Relaxed structures from a DFT study of Sc on Au's site in Au (Fm-3m)

They can include metastable forms and reference structures, such as a clean host or a free molecule. Learned potentials proposed many of the starting structures, and made any amorphous part.

A periodic cell (Au107Sc), relaxed in PBEsol:
108
Lattice="0 0 12.2475 12.2475 0 0 0 12.2475 0" pbc="T T T"
Au 2.04 0.003 2.043
Au 6.133 0.003 2.026
Au 10.193 0.003 2.027
Au 4.084 2.044 2.037
Au 8.163 2.033 2.026
Au 12.242 2.044 2.038
Au 2.039 4.087 2.041
Au 6.122 4.083 2.037
Au 10.204 4.083 2.037
Au -0.001 6.127 2.041
Au 4.079 6.127 2.041
Au 8.163 6.127 2.043
Au 2.039 8.167 2.041
Au 6.122 8.171 2.037
Au 10.204 8.171 2.038
Au 4.084 10.21 2.037
Au 8.163 10.221 2.027
Au 12.242 10.21 2.037
Au 0.005 0.004 4.087
Au 4.072 0.004 4.087
Au 8.161 0.004 4.096
Au 2.039 2.048 4.08
Au 6.122 2.044 4.076
Au 10.203 2.044 4.076
Au 4.081 4.086 4.079
Au 8.163 4.094 4.087
Au 12.244 4.085 4.078
Au 2.039 6.127 4.08
Au 6.119 6.127 4.081
Au 10.207 6.127 4.08
Au 4.08 8.168 4.078
Au 8.162 8.161 4.087
Au 12.245 8.169 4.078
Au 2.039 10.207 4.08
Au 6.121 10.21 4.076
Au 10.203 10.21 4.076
Au 2.039 0.004 6.12
Au 6.115 0.003 6.121
Au 10.209 0.004 6.12
Au -0.001 2.048 6.12
Au 4.079 2.048 6.12
Au 8.162 2.05 6.121
Au 2.039 4.088 6.12
Au 6.118 4.087 6.12
Au 10.207 4.087 6.12
Au 0 6.127 6.12
Au 4.078 6.127 6.12
Au 8.163 6.127 6.12
Au 2.039 8.167 6.12
Au 6.118 8.167 6.12
Au 10.207 8.167 6.12
Au -0.001 10.207 6.12
Au 4.078 10.207 6.12
Au 8.162 10.205 6.12
Au 8.163 0.003 8.145
Au 0.006 0.004 8.153
Au 4.072 0.003 8.154
Au 2.039 2.048 8.16
Au 6.122 2.043 8.165
Au 10.204 2.045 8.165
Au 4.081 4.085 8.161
Au 8.163 4.094 8.154
Au 12.245 4.086 8.162
Au 2.039 6.127 8.159
Au 6.118 6.127 8.159
Au 10.207 6.127 8.16
Au 4.08 8.168 8.161
Au 8.163 8.161 8.153
Au 12.245 8.169 8.161
Au 2.039 10.206 8.16
Au 6.122 10.209 8.165
Au 10.204 10.21 8.164
Au 2.04 0.003 10.197
Au 6.133 0.002 10.214
Au 10.194 0.003 10.213
Au 4.084 2.044 10.203
Au 8.163 2.033 10.214
Au 12.243 2.044 10.203
Au 2.04 4.087 10.199
Au 6.122 4.083 10.203
Au 10.204 4.083 10.203
Au 0 6.127 10.199
Au 4.078 6.127 10.199
Au 8.163 6.127 10.197
Au 2.039 8.167 10.199
Au 6.122 8.17 10.203
Au 10.204 8.172 10.203
Au 4.083 10.209 10.203
Au 8.163 10.22 10.214
Au 12.243 10.211 10.203
Au 0.015 0.004 12.244
Au 4.064 0.003 12.244
Sc 8.164 0.003 12.243
Au 6.133 2.033 12.244
Au 10.193 2.034 12.243
Au 2.04 2.05 12.244
Au 0.006 4.094 12.244
Au 4.073 4.094 12.244
Au 8.163 4.103 12.244
Au 2.039 6.127 12.244
Au 6.116 6.127 12.244
Au 10.21 6.127 12.244
Au 0.006 8.161 12.244
Au 4.072 8.16 12.244
Au 8.163 8.151 12.244
Au 2.039 10.204 12.244
Au 6.133 10.219 12.244
Au 10.193 10.22 12.244
